Relaxed structures from a DFT study of MgCp2 adsorbed on θ-TaN(0001), with a full layer of NH in the places of the next N

They can include metastable forms and reference structures, such as a clean host or a free molecule. Learned potentials proposed many of the starting structures, and made any amorphous part.

A slab (C10H22MgN48Ta48), relaxed in r2SCAN+rVV10 with the first 36 atoms held:
129
Lattice="10.1499 0 0 -5.0749 8.79 0 0 0 32" pbc="T T F"
Ta 0 0 5
Ta 5.075 0 5
Ta 2.537 1.465 5
Ta 7.612 1.465 5
Ta 0 2.93 5
Ta 5.075 2.93 5
Ta -2.537 4.395 5
Ta 2.537 4.395 5
Ta 0 5.86 5
Ta 5.075 5.86 5
Ta -2.537 7.325 5
Ta 2.537 7.325 5
N 3.383 0 6.44
N 8.458 0 6.44
N 0.846 1.465 6.44
N 5.921 1.465 6.44
N -1.692 2.93 6.44
N 3.383 2.93 6.44
N 0.846 4.395 6.44
N 5.921 4.395 6.44
N -1.692 5.86 6.44
N 3.383 5.86 6.44
N -4.229 7.325 6.44
N 0.846 7.325 6.44
Ta 0 0 7.88
Ta 5.075 0 7.88
Ta 2.537 1.465 7.88
Ta 7.612 1.465 7.88
Ta 0 2.93 7.88
Ta 5.075 2.93 7.88
Ta -2.537 4.395 7.88
Ta 2.537 4.395 7.88
Ta 0 5.86 7.88
Ta 5.075 5.86 7.88
Ta -2.537 7.325 7.88
Ta 2.537 7.325 7.88
N 3.383 -0.001 9.313
N 0.846 1.465 9.313
N 5.92 1.464 9.313
N -1.692 2.929 9.313
N 3.383 2.929 9.313
N 0.846 4.394 9.313
N 5.921 4.395 9.313
N -1.692 5.859 9.313
N 3.383 5.86 9.313
N -4.229 7.324 9.313
N 0.846 7.324 9.313
N 3.383 8.789 9.313
Ta 2.537 1.464 10.77
Ta 7.611 1.463 10.769
Ta -0.001 2.928 10.771
Ta 5.074 2.929 10.769
Ta 2.536 4.394 10.77
Ta 7.611 4.393 10.771
Ta -0.001 5.858 10.769
Ta 5.074 5.859 10.77
Ta -2.538 7.323 10.77
Ta 2.536 7.324 10.771
Ta -0.001 8.788 10.77
Ta 5.074 8.789 10.769
N 0.847 1.465 12.175
N 5.919 1.464 12.174
N 3.382 2.93 12.175
N 8.457 2.928 12.177
N 0.845 4.392 12.175
N 5.92 4.395 12.176
N -1.693 5.858 12.175
N 3.382 5.86 12.177
N -4.229 7.324 12.174
N 0.844 7.323 12.176
N -1.691 8.789 12.176
N 3.384 8.788 12.175
Ta 2.539 1.463 13.64
Ta 7.61 1.46 13.633
Ta -0.001 2.927 13.642
Ta 5.073 2.931 13.632
Ta 2.536 4.394 13.639
Ta 7.611 4.393 13.645
Ta -0.002 5.853 13.63
Ta 5.073 5.861 13.639
Ta -2.539 7.323 13.637
Ta 2.534 7.324 13.644
Ta -5.074 8.789 13.633
Ta 0.001 8.787 13.641
N 8.467 0.002 14.87
N 0.847 1.462 14.874
N 5.919 1.474 14.863
N 3.385 2.932 14.872
N 8.456 2.923 14.867
N 0.846 4.397 14.871
N 5.916 4.395 14.875
N -1.687 5.867 14.871
N 3.383 5.86 14.876
N -4.228 7.328 14.87
N 0.84 7.318 14.871
N -1.69 8.789 14.874
H 8.539 0.018 15.879
H 0.87 1.443 15.885
H 5.918 1.527 15.871
H 8.442 2.886 15.876
H 3.378 2.951 15.883
H 0.844 4.43 15.883
H 5.873 4.396 15.886
H -1.639 5.915 15.88
H 3.38 5.862 15.888
H -4.215 7.335 15.882
H 0.797 7.275 15.881
H -1.68 8.779 15.887
H 1.732 8.779 16.99
H -2.448 4.437 17.134
H -0.269 2.896 17.457
H 4.73 1.514 17.755
C 6.547 0.238 18.009
C -2.043 4.104 18.08
C -0.894 3.284 18.25
C 5.451 1.046 18.412
Mg 7.412 2.118 19.074
H 3.015 7.951 19.207
C 2.147 8.593 19.179
C -2.549 4.416 19.367
C -0.696 3.092 19.641
H 6.739 5.034 19.577
C 5.45 1.108 19.829
H 0.102 2.523 20.095
C 6.543 0.34 20.302
C -1.717 3.792 20.331
H 4.735 1.639 20.441
H 6.807 0.182 21.338
H -1.838 3.848 21.403

A slab (C10H22MgN48Ta48), relaxed in r2SCAN+rVV10 with the first 36 atoms held:
129
Lattice="10.1499 0 0 -5.0749 8.79 0 0 0 32" pbc="T T F"
Ta 0 0 5
Ta 5.075 0 5
Ta 2.537 1.465 5
Ta 7.612 1.465 5
Ta 0 2.93 5
Ta 5.075 2.93 5
Ta -2.537 4.395 5
Ta 2.537 4.395 5
Ta 0 5.86 5
Ta 5.075 5.86 5
Ta -2.537 7.325 5
Ta 2.537 7.325 5
N 3.383 0 6.44
N 8.458 0 6.44
N 0.846 1.465 6.44
N 5.921 1.465 6.44
N -1.692 2.93 6.44
N 3.383 2.93 6.44
N 0.846 4.395 6.44
N 5.921 4.395 6.44
N -1.692 5.86 6.44
N 3.383 5.86 6.44
N -4.229 7.325 6.44
N 0.846 7.325 6.44
Ta 0 0 7.88
Ta 5.075 0 7.88
Ta 2.537 1.465 7.88
Ta 7.612 1.465 7.88
Ta 0 2.93 7.88
Ta 5.075 2.93 7.88
Ta -2.537 4.395 7.88
Ta 2.537 4.395 7.88
Ta 0 5.86 7.88
Ta 5.075 5.86 7.88
Ta -2.537 7.325 7.88
Ta 2.537 7.325 7.88
N 3.383 0 9.313
N 8.458 -0.001 9.313
N 0.845 1.465 9.313
N 5.92 1.465 9.313
N -1.692 2.93 9.313
N 3.383 2.929 9.313
N 0.845 4.394 9.313
N 5.92 4.395 9.313
N -1.692 5.86 9.313
N 3.383 5.86 9.313
N -4.229 7.324 9.313
N 0.846 7.325 9.313
Ta 5.075 -0.001 10.77
Ta 2.536 1.464 10.771
Ta 7.612 1.464 10.769
Ta -0.001 2.929 10.772
Ta 5.074 2.929 10.77
Ta -2.538 4.395 10.77
Ta 2.536 4.393 10.769
Ta -0.001 5.859 10.77
Ta 5.074 5.859 10.771
Ta -2.538 7.324 10.769
Ta 2.537 7.324 10.771
Ta 5.074 8.789 10.77
N 3.384 0.001 12.175
N 8.456 0 12.174
N 0.844 1.464 12.178
N 5.919 1.466 12.174
N -1.692 2.931 12.175
N 3.383 2.928 12.175
N 0.844 4.394 12.175
N 5.919 4.396 12.176
N -1.691 5.86 12.174
N 3.382 5.859 12.176
N -4.229 7.324 12.175
N 0.847 7.324 12.176
Ta 2.536 1.464 13.642
Ta 7.61 1.466 13.63
Ta -0.002 2.929 13.647
Ta 5.074 2.93 13.638
Ta -2.539 4.397 13.638
Ta 2.535 4.389 13.63
Ta -0.001 5.859 13.637
Ta 5.072 5.861 13.643
Ta -2.535 7.325 13.631
Ta 2.538 7.322 13.642
Ta 0.002 8.789 13.64
Ta 5.071 8.785 13.636
N 8.453 0.01 14.866
N 0.844 1.459 14.869
N 5.923 1.468 14.871
N 3.385 2.934 14.871
N 8.451 2.931 14.874
N 0.85 4.403 14.871
N 5.921 4.396 14.875
N -1.691 5.864 14.87
N 3.378 5.854 14.872
N -4.218 7.327 14.87
N 0.847 7.326 14.875
N -1.69 8.789 14.874
H 8.429 0.074 15.874
H 0.837 1.418 15.878
H 5.921 1.482 15.883
H 8.393 2.932 15.884
H 3.39 2.979 15.882
H 0.899 4.449 15.881
H 5.916 4.401 15.888
H 3.346 5.814 15.883
H -1.679 5.87 15.882
H -4.132 7.335 15.877
H 0.854 7.317 15.887
H -1.674 8.773 15.886
H 4.319 7.402 16.914
H 0.005 2.969 17.076
H 2.319 1.655 17.444
C 0.431 2.697 18.032
C 4.184 7.569 17.973
H 2.244 8.672 18.052
C 1.655 2 18.225
C 3.087 8.239 18.575
H 5.97 6.579 18.874
C 5.051 7.134 19.008
Mg -0.064 0.669 19.057
C -0.114 2.983 19.309
H -1.036 3.514 19.5
C 1.861 1.858 19.621
C 3.276 8.214 19.98
H 2.709 1.383 20.092
C 4.489 7.531 20.248
C 0.769 2.466 20.29
H 2.607 8.631 20.719
H 4.907 7.337 21.225
H 0.637 2.531 21.36

A slab (C10H22MgN48Ta48), relaxed in r2SCAN+rVV10 with the first 36 atoms held:
129
Lattice="10.1499 0 0 -5.0749 8.79 0 0 0 32" pbc="T T F"
Ta 0 0 5
Ta 5.075 0 5
Ta 2.537 1.465 5
Ta 7.612 1.465 5
Ta 0 2.93 5
Ta 5.075 2.93 5
Ta -2.537 4.395 5
Ta 2.537 4.395 5
Ta 0 5.86 5
Ta 5.075 5.86 5
Ta -2.537 7.325 5
Ta 2.537 7.325 5
N 3.383 0 6.44
N 8.458 0 6.44
N 0.846 1.465 6.44
N 5.921 1.465 6.44
N -1.692 2.93 6.44
N 3.383 2.93 6.44
N 0.846 4.395 6.44
N 5.921 4.395 6.44
N -1.692 5.86 6.44
N 3.383 5.86 6.44
N -4.229 7.325 6.44
N 0.846 7.325 6.44
Ta 0 0 7.88
Ta 5.075 0 7.88
Ta 2.537 1.465 7.88
Ta 7.612 1.465 7.88
Ta 0 2.93 7.88
Ta 5.075 2.93 7.88
Ta -2.537 4.395 7.88
Ta 2.537 4.395 7.88
Ta 0 5.86 7.88
Ta 5.075 5.86 7.88
Ta -2.537 7.325 7.88
Ta 2.537 7.325 7.88
N 3.383 -0.001 9.313
N 8.458 0 9.313
N 0.845 1.464 9.313
N 5.92 1.464 9.313
N -1.692 2.929 9.313
N 3.383 2.929 9.312
N 0.845 4.394 9.313
N 5.921 4.395 9.313
N -1.692 5.86 9.313
N 3.383 5.859 9.313
N -4.229 7.324 9.313
N 0.845 7.325 9.313
Ta 2.537 1.463 10.77
Ta 7.611 1.463 10.77
Ta 0 2.929 10.771
Ta 5.074 2.928 10.768
Ta 2.537 4.394 10.77
Ta 7.612 4.393 10.77
Ta -0.001 5.859 10.77
Ta 5.074 5.858 10.771
Ta -2.538 7.323 10.771
Ta 2.536 7.324 10.769
Ta -0.001 8.789 10.772
Ta 5.074 8.788 10.77
N 8.458 0 12.174
N 0.844 1.463 12.175
N 5.92 1.464 12.176
N -1.69 2.929 12.175
N 3.382 2.929 12.174
N 0.846 4.395 12.176
N 5.921 4.395 12.174
N -1.692 5.859 12.175
N 3.382 5.859 12.175
N 0.844 7.325 12.176
N 5.919 7.322 12.176
N -1.693 8.789 12.177
Ta 2.535 1.463 13.634
Ta 7.613 1.463 13.638
Ta 0.002 2.929 13.641
Ta 5.074 2.929 13.629
Ta 2.537 4.394 13.64
Ta 7.613 4.392 13.637
Ta -0.003 5.859 13.636
Ta 5.072 5.856 13.642
Ta -2.539 7.321 13.639
Ta 2.535 7.327 13.631
Ta -0.002 8.788 13.648
Ta 5.074 8.786 13.637
N 3.375 0.001 14.876
N 8.459 0 14.87
N 0.846 1.462 14.873
N 5.922 1.474 14.868
N -1.691 2.932 14.874
N 3.388 2.926 14.859
N 0.847 4.399 14.874
N 5.925 4.394 14.872
N -1.692 5.859 14.871
N 3.379 5.866 14.871
N -4.23 7.327 14.874
N 0.851 7.319 14.872
H 3.314 0.013 15.885
H 0.823 1.436 15.884
H 5.931 1.532 15.876
H -1.675 2.949 15.886
H 3.419 2.898 15.867
H 0.856 4.428 15.886
H 5.962 4.393 15.883
H -1.678 5.864 15.883
H 3.34 5.915 15.881
H -4.234 7.333 15.887
H 0.899 7.274 15.882
H 3.376 8.782 15.882
H 0.002 8.768 16.984
H 4.067 4.422 17.225
H 1.949 2.772 17.358
H 7.076 1.577 17.796
C 5.314 0.22 18.011
C 3.623 4.034 18.132
C 2.507 3.157 18.202
C 6.369 1.07 18.439
Mg 4.354 2.043 19.092
H -1.266 7.847 19.176
C -0.428 8.529 19.167
C 4.039 4.318 19.458
C 2.237 2.902 19.57
H 4.855 4.967 19.741
C 6.351 1.112 19.856
H 1.44 2.281 19.954
C 5.288 0.289 20.306
C 3.182 3.62 20.346
H 7.035 1.665 20.483
H 5.021 0.104 21.336
H 3.234 3.639 21.424

A slab (C10H22MgN48Ta48), relaxed in r2SCAN+rVV10 with the first 36 atoms held:
129
Lattice="10.1499 0 0 -5.0749 8.79 0 0 0 32" pbc="T T F"
Ta 0 0 5
Ta 5.075 0 5
Ta 2.537 1.465 5
Ta 7.612 1.465 5
Ta 0 2.93 5
Ta 5.075 2.93 5
Ta -2.537 4.395 5
Ta 2.537 4.395 5
Ta 0 5.86 5
Ta 5.075 5.86 5
Ta -2.537 7.325 5
Ta 2.537 7.325 5
N 3.383 0 6.44
N 8.458 0 6.44
N 0.846 1.465 6.44
N 5.921 1.465 6.44
N -1.692 2.93 6.44
N 3.383 2.93 6.44
N 0.846 4.395 6.44
N 5.921 4.395 6.44
N -1.692 5.86 6.44
N 3.383 5.86 6.44
N -4.229 7.325 6.44
N 0.846 7.325 6.44
Ta 0 0 7.88
Ta 5.075 0 7.88
Ta 2.537 1.465 7.88
Ta 7.612 1.465 7.88
Ta 0 2.93 7.88
Ta 5.075 2.93 7.88
Ta -2.537 4.395 7.88
Ta 2.537 4.395 7.88
Ta 0 5.86 7.88
Ta 5.075 5.86 7.88
Ta -2.537 7.325 7.88
Ta 2.537 7.325 7.88
N 3.383 0 9.313
N 0.845 1.464 9.313
N 5.92 1.464 9.313
N 3.383 2.929 9.313
N 8.457 2.93 9.313
N 0.846 4.395 9.313
N 5.921 4.395 9.313
N -1.692 5.859 9.313
N 3.383 5.86 9.313
N -4.229 7.325 9.313
N 0.846 7.325 9.313
N 3.382 8.789 9.313
Ta 2.536 1.464 10.771
Ta 7.611 1.464 10.77
Ta -0.001 2.929 10.769
Ta 5.074 2.929 10.769
Ta 2.537 4.394 10.77
Ta 7.612 4.394 10.772
Ta -0.001 5.859 10.769
Ta 5.075 5.859 10.77
Ta -2.539 7.324 10.77
Ta 2.536 7.323 10.771
Ta -0.001 8.789 10.77
Ta 5.073 8.788 10.77
N 3.381 0.001 12.175
N 0.845 1.463 12.174
N 5.92 1.464 12.174
N 3.383 2.93 12.176
N 8.457 2.929 12.177
N 0.845 4.394 12.174
N 5.922 4.394 12.176
N -1.693 5.86 12.177
N 3.383 5.858 12.176
N 0.845 7.325 12.175
N 5.92 7.325 12.174
N 3.381 8.787 12.175
Ta 2.535 1.466 13.642
Ta 7.609 1.461 13.637
Ta -0.001 2.928 13.631
Ta 5.076 2.927 13.633
Ta 2.536 4.393 13.64
Ta -0.001 5.859 13.632
Ta 5.077 5.859 13.634
Ta -2.541 7.325 13.637
Ta 2.535 7.32 13.642
Ta -0.004 8.789 13.636
Ta 5.071 8.788 13.637
Ta -2.537 4.394 13.651
N 3.385 0.002 14.873
N 8.459 0.001 14.874
N 0.842 1.464 14.872
N 5.92 1.465 14.87
N -1.686 2.922 14.873
N 3.388 2.933 14.872
N 0.84 4.395 14.86
N 5.912 4.395 14.873
N -1.685 5.87 14.873
N 3.389 5.859 14.873
N -4.23 7.327 14.87
N 0.842 7.329 14.872
H 3.392 0.014 15.886
H 8.465 0 15.886
H 0.825 1.442 15.884
H 5.917 1.485 15.882
H -1.645 2.867 15.882
H 3.432 2.954 15.883
H 0.798 4.398 15.867
H 5.848 4.399 15.883
H 3.43 5.848 15.884
H -1.641 5.939 15.881
H 5.917 7.32 15.882
H 0.823 7.372 15.883
H -2.501 4.411 16.881
H 1.683 3.087 17.306
H 1.624 5.773 17.258
C -2.442 4.392 17.96
C 1.597 5.156 18.145
C 1.629 3.735 18.171
H 7.763 2.208 18.417
H -2.485 6.556 18.502
C 7.769 3.229 18.772
C -2.432 5.523 18.817
Mg -0.404 4.416 19.083
C 1.604 3.322 19.527
C 1.552 5.615 19.486
H 1.531 6.648 19.801
H 1.63 2.301 19.88
C 7.814 3.643 20.128
C -2.368 5.059 20.156
C 1.558 4.483 20.339
H 7.854 2.992 20.99
H -2.356 5.677 21.042
H 1.538 4.502 21.418

A slab (C10H22MgN48Ta48), relaxed in rev-vdW-DF2 with the first 36 atoms held:
129
Lattice="10.1844 0 0 -5.0922 8.8199 0 0 0 32.1088" pbc="T T F"
Ta 0 0 5.017
Ta 5.092 0 5.017
Ta 2.546 1.47 5.017
Ta 7.638 1.47 5.017
Ta 0 2.94 5.017
Ta 5.092 2.94 5.017
Ta -2.546 4.41 5.017
Ta 2.546 4.41 5.017
Ta 0 5.88 5.017
Ta 5.092 5.88 5.017
Ta -2.546 7.35 5.017
Ta 2.546 7.35 5.017
N 3.394 0 6.462
N 8.487 0 6.462
N 0.849 1.47 6.462
N 5.941 1.47 6.462
N -1.698 2.94 6.462
N 3.395 2.94 6.462
N 0.849 4.41 6.462
N 5.941 4.41 6.462
N -1.698 5.88 6.462
N 3.394 5.88 6.462
N -4.243 7.35 6.462
N 0.849 7.35 6.462
Ta 0 0 7.907
Ta 5.092 0 7.907
Ta 2.546 1.47 7.907
Ta 7.638 1.47 7.907
Ta 0 2.94 7.907
Ta 5.092 2.94 7.907
Ta -2.546 4.41 7.907
Ta 2.546 4.41 7.907
Ta 0 5.88 7.907
Ta 5.092 5.88 7.907
Ta -2.546 7.35 7.907
Ta 2.546 7.35 7.907
N 3.395 0 9.345
N 8.487 0 9.345
N 0.849 1.47 9.345
N 5.941 1.47 9.344
N -1.698 2.94 9.345
N 3.394 2.94 9.345
N 0.848 4.41 9.344
N 5.941 4.41 9.345
N -1.698 5.879 9.345
N 3.394 5.88 9.345
N -4.244 7.35 9.345
N 0.848 7.35 9.345
Ta -0.001 -0.001 10.806
Ta 2.546 1.469 10.807
Ta 7.638 1.469 10.805
Ta -0.001 2.939 10.806
Ta 5.091 2.939 10.806
Ta 2.545 4.409 10.806
Ta 7.637 4.409 10.808
Ta -0.001 5.879 10.806
Ta 5.091 5.879 10.806
Ta -2.547 7.349 10.806
Ta 2.545 7.349 10.807
Ta -0.001 8.819 10.806
N 3.395 -0.001 12.217
N 8.488 -0.001 12.215
N 0.85 1.47 12.216
N 5.94 1.47 12.215
N -1.698 2.941 12.217
N 3.393 2.941 12.215
N 0.849 4.409 12.214
N 5.94 4.41 12.217
N -1.699 5.878 12.216
N 3.394 5.881 12.216
N 0.847 7.35 12.216
N -4.244 7.35 12.215
Ta 0.001 0 13.681
Ta 2.547 1.468 13.686
Ta 7.638 1.468 13.676
Ta 0 2.939 13.682
Ta 5.09 2.939 13.678
Ta 2.545 4.411 13.681
Ta 7.636 4.409 13.692
Ta -0.002 5.876 13.677
Ta 5.09 5.881 13.682
Ta -2.548 7.348 13.68
Ta 2.544 7.35 13.686
Ta -0.001 8.818 13.684
N 8.49 0.003 14.923
N 0.849 1.471 14.925
N 5.944 1.476 14.912
N 3.394 2.945 14.923
N 8.489 2.934 14.921
N 0.849 4.412 14.921
N 5.932 4.411 14.925
N -1.693 5.887 14.923
N 3.394 5.881 14.925
N 0.845 7.346 14.922
N -4.244 7.352 14.922
N -1.697 8.818 14.925
H 8.523 0.012 15.944
H 0.86 1.468 15.947
H 5.969 1.512 15.929
H 8.507 2.895 15.939
H 3.377 2.979 15.944
H 0.845 4.429 15.943
H 5.873 4.414 15.944
H -1.655 5.934 15.943
H 3.392 5.884 15.947
H 0.812 7.316 15.943
H -4.232 7.359 15.944
H -1.694 8.796 15.946
H 7.585 4.422 17.097
H 1.528 8.804 17.368
H 4.437 1.579 17.454
H -0.605 2.88 18.07
C -2.413 4.21 18.149
C 6.142 0.365 18.269
C 4.993 1.21 18.314
C -1.361 3.396 18.661
Mg 6.792 2.389 19.241
H 6.171 5.38 19.195
C 7.029 4.712 19.254
C 6.539 0.095 19.609
C 4.686 1.46 19.681
H 2.283 8.288 19.912
H 3.857 2.06 20.049
C -1.455 3.398 20.081
C 7.621 4.212 20.448
C 5.64 0.77 20.48
H -0.788 2.879 20.766
H 7.293 4.425 21.463
H 5.671 0.752 21.568

A slab (C10H22MgN48Ta48), relaxed in vdW-DF2 with the first 36 atoms held:
129
Lattice="10.427 0 0 -5.2135 9.03 0 0 0 32.8736" pbc="T T F"
Ta 0 0 5.136
Ta 5.214 0 5.136
Ta 2.606 1.505 5.136
Ta 7.82 1.505 5.136
Ta 0 3.01 5.136
Ta 5.214 3.01 5.136
Ta -2.606 4.515 5.136
Ta 2.606 4.515 5.136
Ta 0 6.02 5.136
Ta 5.213 6.02 5.136
Ta -2.606 7.525 5.136
Ta 2.606 7.525 5.136
N 3.475 0 6.616
N 8.689 0 6.616
N 0.869 1.505 6.616
N 6.083 1.505 6.616
N -1.738 3.01 6.616
N 3.475 3.01 6.616
N 0.869 4.515 6.616
N 6.083 4.515 6.616
N -1.738 6.02 6.616
N 3.475 6.02 6.616
N -4.345 7.525 6.616
N 0.869 7.525 6.616
Ta 0 0 8.095
Ta 5.214 0 8.095
Ta 2.606 1.505 8.095
Ta 7.82 1.505 8.095
Ta 0 3.01 8.095
Ta 5.214 3.01 8.095
Ta -2.606 4.515 8.095
Ta 2.606 4.515 8.095
Ta 0 6.02 8.095
Ta 5.213 6.02 8.095
Ta -2.606 7.525 8.095
Ta 2.606 7.525 8.095
N 3.475 0 9.566
N 8.689 -0.001 9.566
N 0.869 1.505 9.566
N 6.082 1.504 9.566
N -1.738 3.01 9.566
N 3.475 3.01 9.566
N 0.869 4.514 9.566
N 6.082 4.515 9.566
N -1.738 6.019 9.566
N 3.475 6.02 9.566
N -4.345 7.524 9.566
N 0.869 7.524 9.566
Ta 0 -0.001 11.064
Ta 2.607 1.504 11.065
Ta 7.819 1.504 11.064
Ta -0.001 3.009 11.065
Ta 5.213 3.009 11.064
Ta 2.606 4.514 11.065
Ta 7.82 4.514 11.065
Ta -0.001 6.018 11.064
Ta 5.213 6.019 11.065
Ta -2.607 7.524 11.065
Ta 2.606 7.524 11.066
Ta 0 9.029 11.065
N 3.477 -0.001 12.507
N 0.87 1.505 12.506
N 6.081 1.505 12.506
N 3.475 3.01 12.506
N 8.688 3.008 12.508
N 0.869 4.513 12.507
N 6.082 4.516 12.507
N -1.739 6.019 12.506
N 3.475 6.02 12.508
N -4.344 7.524 12.505
N 0.868 7.523 12.507
N 3.476 9.028 12.506
Ta 2.608 1.504 14.011
Ta 7.818 1.501 14.007
Ta 0 3.008 14.014
Ta 5.212 3.012 14.006
Ta 2.606 4.514 14.012
Ta 7.82 4.514 14.013
Ta -0.002 6.015 14.006
Ta 5.212 6.02 14.012
Ta -2.607 7.525 14.01
Ta 2.604 7.524 14.014
Ta -5.212 9.029 14.005
Ta 0.001 9.028 14.012
N 3.477 0.001 15.263
N 8.697 0 15.257
N 0.871 1.502 15.262
N 6.079 1.513 15.254
N 3.477 3.011 15.261
N 8.686 3.005 15.255
N 0.87 4.517 15.261
N 6.081 4.515 15.263
N -1.736 6.024 15.259
N 3.476 6.021 15.264
N -4.343 7.527 15.26
N 0.865 7.521 15.26
H 8.748 0.003 16.272
H 0.889 1.482 16.279
H 6.059 1.55 16.268
H 3.474 3.019 16.279
H 8.674 2.986 16.269
H 0.87 4.542 16.278
H 6.068 4.518 16.28
H 3.472 6.022 16.282
H -1.712 6.053 16.276
H -4.338 7.533 16.277
H 0.842 7.494 16.277
H -1.73 9.027 16.28
H 7.045 0.08 17.502
H -0.089 2.892 17.849
H -2.247 4.518 17.854
C 6.917 0.265 18.556
H 5.136 1.625 18.62
C -0.618 3.243 18.723
C -1.758 4.107 18.725
C 5.905 1.081 19.15
H 3.32 8.053 19.483
C 2.491 8.734 19.608
Mg 8.001 2.048 19.673
C -0.279 2.958 20.081
C -2.119 4.354 20.085
H 0.548 2.348 20.411
H 7.499 4.985 20.42
C 6.068 1.022 20.567
C 7.179 0.172 20.85
C -1.205 3.645 20.921
H 5.447 1.519 21.298
H 2.332 8.942 21.831
H -1.204 3.645 22.001
